Relaxed structures: P-3m1 PdTe2(0001) on Im-3m W(110)

4 cells of PdTe2(0001) on 8 of W(110), with [1-100] along [3-31]; the film is strained by +2.3% and −3.1% in the plane and +0.9% along its normal. The learned potential PET-MAD placed the film on the substrate, for up to three pairs of terminations. DFT then relaxed up to 6 Å on each side of the interface, with the rest of the substrate held and the rest of the film rigid, and the same atoms of each slab alone.

The interface (12 Pd, 24 Te and 48 W atoms), relaxed in r2SCAN+rVV10:
84
Lattice="-4.5594 5.1584 0 -6.3832 -5.1584 0 0 0 40.32" pbc="T T F"
W -5.47 -3.866 6.839
W -9.118 -1.287 6.839
W -6.382 -1.287 6.839
W -3.647 -1.287 6.839
W -7.294 1.292 6.839
W -4.559 1.292 6.839
W -1.823 1.292 6.839
W -5.47 3.871 6.839
W -6.382 -5.157 8.99
W -7.294 -2.578 8.99
W -4.558 -2.578 8.99
W -8.206 0.001 8.99
W -5.47 0.001 8.99
W -2.734 0.001 8.99
W -6.382 2.58 8.99
W -3.646 2.58 8.99
W -5.471 -3.869 11.218
W -9.119 -1.29 11.218
W -6.383 -1.29 11.218
W -3.647 -1.29 11.218
W -7.295 1.29 11.218
W -4.559 1.29 11.218
W -1.824 1.29 11.218
W -5.471 3.869 11.218
W -7.295 -2.577 13.445
W -4.556 -2.578 13.457
W -8.207 0.005 13.451
W -5.472 0.004 13.463
W -2.737 -0.001 13.456
W -0.004 0.001 13.451
W -6.387 2.582 13.465
W -3.652 2.579 13.45
W -5.481 -3.873 15.67
W -9.128 -1.284 15.654
W -6.383 -1.276 15.682
W -3.646 -1.285 15.712
W -7.295 1.299 15.711
W -4.567 1.288 15.694
W -1.82 1.299 15.669
W -5.477 3.86 15.72
W -7.313 -2.565 17.846
W -6.378 -5.145 17.912
W -4.588 -2.601 17.87
W -8.226 0.003 17.853
W -5.474 0.004 17.92
W -2.723 0.038 17.867
W -3.65 2.591 17.855
W -6.384 2.586 17.975
Te -3.721 -1.186 20.098
Te -6.96 -3.622 20.331
Te -7.156 0.272 20.297
Te -4.311 2.949 20.419
Pd -9.828 -0.086 21.82
Pd -2.842 1.118 21.819
Pd -6.605 2.452 21.779
Pd -5.935 -1.504 21.923
Te -4.327 -3.172 23.186
Te -8.334 -1.784 23.21
Te -1.325 -0.559 23.238
Te -5.045 0.689 23.254
Te -6.696 -3.607 25.578
Te -3.505 -1.028 25.578
Te -7.38 0.262 25.578
Te -4.189 2.841 25.578
Pd -5.814 -1.451 26.962
Pd -9.689 -0.162 26.962
Pd -2.622 1.128 26.962
Pd -6.498 2.418 26.962
Te -4.245 -3.164 28.345
Te -8.121 -1.875 28.345
Te -1.054 -0.585 28.345
Te -4.929 0.704 28.345
Te -6.556 -3.604 30.804
Te -3.364 -1.025 30.804
Te -7.24 0.264 30.804
Te -4.048 2.844 30.804
Pd -5.67 -1.45 32.164
Pd -9.546 -0.16 32.164
Pd -2.478 1.129 32.164
Pd -6.354 2.419 32.164
Te -4.098 -3.165 33.547
Te -7.973 -1.875 33.547
Te -0.906 -0.586 33.547
Te -4.782 0.704 33.547

The strained slab of P-3m1 PdTe2(0001) alone (12 Pd and 24 Te atoms), relaxed in r2SCAN+rVV10:
36
Lattice="-4.5594 5.1584 0 -6.3832 -5.1584 0 0 0 26.88" pbc="T T F"
Te -6.868 -3.558 6.858
Te -3.676 -0.978 6.856
Te -7.552 0.311 6.857
Te -4.361 2.89 6.858
Pd -5.984 -1.404 8.237
Pd -9.859 -0.115 8.237
Pd -2.793 1.175 8.237
Pd -6.668 2.464 8.237
Te -4.419 -3.119 9.593
Te -8.294 -1.83 9.593
Te -1.227 -0.54 9.592
Te -5.103 0.749 9.593
Te -6.708 -3.547 12.055
Te -3.516 -0.968 12.055
Te -7.392 0.322 12.055
Te -4.2 2.901 12.055
Pd -5.825 -1.391 13.438
Pd -9.701 -0.102 13.438
Pd -2.634 1.188 13.438
Pd -6.509 2.478 13.438
Te -4.257 -3.104 14.822
Te -8.133 -1.815 14.822
Te -1.065 -0.525 14.822
Te -4.941 0.764 14.822
Te -6.567 -3.544 17.281
Te -3.376 -0.965 17.281
Te -7.251 0.324 17.281
Te -4.06 2.904 17.281
Pd -5.681 -1.39 18.641
Pd -9.557 -0.1 18.641
Pd -2.49 1.189 18.641
Pd -6.365 2.479 18.641
Te -4.109 -3.105 20.024
Te -7.985 -1.815 20.024
Te -0.918 -0.526 20.024
Te -4.793 0.764 20.024
